Relaxed structures from a DFT study of B on In's site in InAl7N8 (Cm)

They can include metastable forms and reference structures, such as a clean host or a free molecule. Learned potentials proposed many of the starting structures, and made any amorphous part.

A periodic cell (Al28BIn3N32, charge +2), relaxed in DD-RSH-CAM:
64
Lattice="-5.0701 6.3149 5.4776 5.0701 6.3149 -5.4776 -5.1002 6.3149 -5.4806" pbc="T T T"
Al -0.039 11.132 -8.209
N -0.724 9.572 -7.443
Al -2.599 9.533 -7.327
Al -2.542 12.63 -7.294
Al -2.599 15.728 -7.327
N -0.615 12.63 -7.218
N 2.097 9.425 -5.486
N -3.176 9.5 -5.477
In -5.092 12.63 -5.474
N -2.976 12.63 -5.454
N -3.176 15.76 -5.477
Al -0.127 6.315 -5.374
N 1.801 6.315 -5.448
In -0.035 9.506 -5.445
B 4.805 6.315 -5.22
N -5.688 7.647 -4.591
Al 2.524 7.838 -4.557
Al -2.681 7.921 -4.58
N -5.688 17.613 -4.591
N -0.798 7.785 -4.498
N -5.746 10.857 -4.522
Al -2.537 11.075 -4.489
Al -2.537 14.185 -4.489
N -5.746 14.403 -4.522
N -0.635 11.2 -4.293
N 1.878 4.771 -2.757
N 1.878 7.859 -2.757
Al -5.169 10.91 -2.781
Al -5.169 14.35 -2.781
N -3.21 4.727 -2.748
Al -0.061 4.759 -2.743
Al -5.109 7.814 -2.732
N -3.21 7.903 -2.748
Al -0.061 7.872 -2.743
N -3.246 11.023 -2.718
N -3.246 14.237 -2.718
Al 0.171 11.033 -2.584
N -0.721 6.315 -1.954
N -5.794 9.374 -1.966
Al -7.54 12.63 -1.947
Al -2.519 3.146 -1.842
N -0.585 3.134 -1.815
Al -2.607 6.315 -1.846
Al -2.519 9.484 -1.842
N -0.585 9.496 -1.815
N -5.558 12.63 -1.844
Al -3.351 12.63 -1.816
N -8.371 12.63 -0.243
Al -0.014 3.062 -0.002
N -3.13 6.315 0.02
In -5.105 9.44 0.033
N -2.973 9.521 -0.008
Al -0.014 9.569 -0.002
Al -5.085 6.315 0.118
Al -2.512 4.696 0.897
Al -2.512 7.935 0.897
Al -7.751 11.024 0.898
Al -2.546 11.107 0.921
N -5.868 11.16 0.98
N -5.705 7.746 1.185
N -3.04 4.712 2.716
N -3.04 7.919 2.716
Al -4.899 7.912 2.894
N -4.746 6.315 4.353

A periodic cell (Al28BIn3N32), relaxed in DD-RSH-CAM:
64
Lattice="-5.0701 6.3149 5.4776 5.0701 6.3149 -5.4776 -5.1002 6.3149 -5.4806" pbc="T T T"
Al -0.021 11.107 -8.272
N -0.709 9.529 -7.479
Al -2.608 9.497 -7.327
Al -2.519 12.63 -7.309
N -0.596 12.63 -7.274
Al -2.608 15.763 -7.327
B -5.08 6.315 -5.457
N -3.398 6.315 -5.468
Al -0.058 6.315 -5.458
N 1.865 6.315 -5.456
Al -5.101 9.388 -5.475
N 2.121 9.442 -5.459
N -3.156 9.487 -5.466
In -0.019 9.487 -5.474
In -5.102 12.63 -5.474
N -2.984 12.63 -5.472
N -3.156 15.772 -5.466
Al -5.101 15.871 -5.475
Al -0.02 12.63 -5.407
N -5.614 7.677 -4.667
N -5.614 17.582 -4.667
Al 2.603 7.828 -4.573
Al -2.659 7.862 -4.555
N -0.75 7.772 -4.509
N -5.732 10.88 -4.473
Al -2.543 11.062 -4.507
Al -2.543 14.198 -4.507
N -5.732 14.38 -4.473
N -0.655 11.183 -4.39
Al -0.031 4.759 -2.764
N 1.918 4.765 -2.762
Al -5.091 7.837 -2.795
Al -0.031 7.871 -2.764
N 1.918 7.865 -2.761
N -3.188 4.723 -2.713
N -3.188 7.907 -2.713
Al -5.106 11.026 -2.716
N -3.162 11.06 -2.687
Al -5.106 14.234 -2.716
N -3.162 14.2 -2.687
Al 0 11.092 -2.617
N -0.701 6.315 -1.964
N -5.779 9.415 -2.002
Al -2.501 3.162 -1.826
N -0.579 3.172 -1.824
Al -2.594 6.315 -1.827
Al -2.501 9.468 -1.826
N -0.579 9.458 -1.824
Al -7.7 12.63 -1.787
N -5.744 12.63 -1.808
Al -2.53 12.63 -1.749
N -0.558 12.63 -1.559
N -3.124 6.315 0.04
In -5.089 9.457 0.004
N -2.949 9.503 0.018
Al -7.729 11.082 0.923
Al -2.467 11.117 0.904
Al -2.52 4.711 0.967
Al -2.52 7.919 0.967
N -5.82 11.173 0.969
N -5.725 7.762 1.087
N -3.164 4.738 2.773
N -3.164 7.891 2.773
Al -5.07 7.853 2.86

A periodic cell (Al28BIn3N32, charge -2), relaxed in DD-RSH-CAM:
64
Lattice="-5.0701 6.3149 5.4776 5.0701 6.3149 -5.4776 -5.1002 6.3149 -5.4806" pbc="T T T"
Al -0.012 11.143 -8.242
N -0.72 9.54 -7.484
Al -2.619 9.511 -7.338
Al -2.53 12.639 -7.303
N -0.608 12.655 -7.251
Al -2.7 15.77 -7.315
N -3.396 6.346 -5.474
Al -5.098 9.401 -5.462
N -3.151 9.5 -5.466
In -0.027 9.497 -5.47
N -3.008 12.626 -5.485
N -3.263 15.774 -5.458
N 1.866 6.328 -5.441
B -5.062 6.35 -5.413
N 2.112 9.457 -5.44
N -5.606 7.716 -4.658
Al 2.609 7.847 -4.555
Al -2.652 7.866 -4.555
N -5.546 17.707 -4.589
N -0.75 7.758 -4.542
N -5.729 10.877 -4.471
Al -2.537 11.086 -4.507
Al -2.634 14.213 -4.489
N -0.651 11.204 -4.419
N -5.674 14.254 -4.407
Al -0.055 4.746 -2.805
N 1.911 4.778 -2.763
N 1.891 7.843 -2.769
Al -5.109 7.884 -2.756
Al -0.034 7.862 -2.8
N -3.197 4.728 -2.681
N -3.185 7.922 -2.72
Al -5.137 10.998 -2.686
N -3.168 11.074 -2.692
Al -5.11 14.208 -2.678
Al -0.006 11.112 -2.641
N -3.194 14.215 -2.628
N -5.931 9.419 -2.081
N -0.714 6.314 -1.984
N -0.525 9.456 -1.955
Al -2.51 3.171 -1.804
N -0.589 3.183 -1.804
Al -2.601 6.331 -1.824
Al -2.474 9.489 -1.798
Al -7.711 12.649 -1.785
N -5.761 12.615 -1.783
Al -2.53 12.636 -1.738
N -0.564 12.635 -1.537
N -3.114 6.326 0.045
In -0.01 6.282 -0.016
In -5.023 9.393 -0.019
N -2.213 9.584 0.037
Al -0.254 9.554 0.015
Al -5.145 12.574 0.028
Al -5.1 6.395 0.092
Al -2.495 7.973 0.948
Al -7.793 11.066 0.915
Al -2.388 11.166 0.921
Al -2.514 4.727 0.983
N -5.904 11.161 0.971
N -5.875 7.707 1.176
N -3.186 4.78 2.767
N -3.18 7.911 2.77
Al -5.104 7.861 2.856

A periodic cell (Al28BIn3N32, charge +1, net moment 1 μB), relaxed in HSE06:
64
Lattice="-5.0701 6.3149 5.4776 5.0701 6.3149 -5.4776 -5.1002 6.3149 -5.4806" pbc="T T T"
Al -0.022 11.118 -8.26
N -0.719 9.55 -7.468
Al -2.607 9.516 -7.325
Al -2.522 12.629 -7.314
N -0.599 12.63 -7.262
Al -2.607 15.744 -7.325
N -3.36 6.315 -5.454
N 1.85 6.315 -5.452
Al -5.096 9.38 -5.48
N 2.119 9.432 -5.466
N -3.158 9.49 -5.469
In -0.013 9.486 -5.477
In -5.094 12.63 -5.475
N -2.981 12.63 -5.472
N -3.158 15.77 -5.47
Al -5.096 15.879 -5.48
B -5.035 6.314 -5.392
Al -0.095 6.315 -5.407
Al -0.017 12.63 -5.407
N -5.598 7.666 -4.659
N -5.598 17.594 -4.659
Al 2.614 7.831 -4.572
N -0.757 7.786 -4.503
Al -2.656 7.881 -4.543
N -5.74 10.874 -4.498
Al -2.537 11.06 -4.523
Al -2.537 14.2 -4.523
N -5.74 14.385 -4.498
N -0.647 11.18 -4.378
Al -0.031 4.761 -2.76
N 1.912 4.769 -2.769
Al -5.092 7.826 -2.783
Al -0.031 7.869 -2.76
N 1.912 7.86 -2.769
N -3.191 4.72 -2.711
N -3.191 7.909 -2.711
Al -5.159 10.97 -2.748
N -3.207 11.029 -2.716
N -3.207 14.23 -2.716
Al -5.159 14.289 -2.748
Al 0.043 11.048 -2.636
N -0.704 6.315 -1.96
N -5.789 9.394 -1.99
Al -2.501 3.169 -1.825
N -0.579 3.165 -1.826
Al -2.597 6.315 -1.827
Al -2.501 9.46 -1.825
N -0.578 9.464 -1.826
Al -7.672 12.63 -1.789
N -5.661 12.63 -1.813
Al -3.083 12.63 -1.807
N -0.252 12.63 -1.493
N -3.128 6.315 0.038
In -5.083 9.459 0.001
N -2.95 9.512 0.011
Al -2.52 4.711 0.944
Al -2.52 7.919 0.944
Al -7.727 11.063 0.934
Al -2.456 11.113 0.905
N -5.827 11.158 0.975
N -5.717 7.765 1.099
N -3.125 4.736 2.768
Al -5.027 7.896 2.841
N -3.125 7.894 2.767

A periodic cell (Al28BIn3N32, charge +1, net moment 1 μB), relaxed in DD-RSH-CAM:
64
Lattice="-5.0701 6.3149 5.4776 5.0701 6.3149 -5.4776 -5.1002 6.3149 -5.4806" pbc="T T T"
Al -0.016 11.117 -8.259
N -0.719 9.549 -7.472
Al -2.606 9.515 -7.325
Al -2.517 12.63 -7.311
N -0.595 12.63 -7.264
Al -2.607 15.744 -7.325
N 1.843 6.315 -5.457
Al -5.094 9.379 -5.481
N 2.118 9.435 -5.466
N -3.155 9.49 -5.468
In -0.018 9.486 -5.477
In -5.099 12.63 -5.477
N -2.982 12.63 -5.471
N -3.155 15.769 -5.467
Al -5.094 15.88 -5.481
B -5.022 6.315 -5.387
N -3.347 6.315 -5.449
Al -0.102 6.315 -5.405
Al -0.022 12.629 -5.401
N -5.598 7.666 -4.659
N -5.598 17.594 -4.659
Al 2.612 7.83 -4.579
N -0.756 7.786 -4.498
Al -2.654 7.878 -4.541
N -5.742 10.872 -4.501
Al -2.54 11.062 -4.522
Al -2.54 14.197 -4.522
N -5.742 14.387 -4.501
N -0.652 11.18 -4.378
Al -0.027 4.764 -2.76
N 1.918 4.771 -2.77
Al -5.086 7.828 -2.781
Al -0.027 7.866 -2.76
N 1.918 7.859 -2.77
Al -5.165 10.97 -2.752
Al -5.165 14.289 -2.752
N -3.187 4.718 -2.707
N -3.187 7.911 -2.706
N -3.214 11.033 -2.713
N -3.214 14.227 -2.713
Al 0.043 11.041 -2.641
N -0.702 6.315 -1.963
N -5.789 9.395 -1.994
Al -2.499 3.167 -1.822
N -0.577 3.167 -1.828
Al -2.592 6.315 -1.828
Al -2.499 9.463 -1.822
N -0.577 9.462 -1.827
Al -7.67 12.629 -1.787
N -5.67 12.629 -1.812
Al -3.085 12.63 -1.807
N -0.247 12.63 -1.501
N -3.131 6.315 0.036
In -5.088 9.458 0.001
N -2.952 9.509 0.011
Al -2.521 4.711 0.945
Al -2.521 7.918 0.945
Al -7.724 11.066 0.937
Al -2.459 11.114 0.898
N -5.826 11.158 0.979
N -5.722 7.765 1.1
N -3.13 4.735 2.769
Al -5.027 7.903 2.837
N -3.13 7.894 2.77
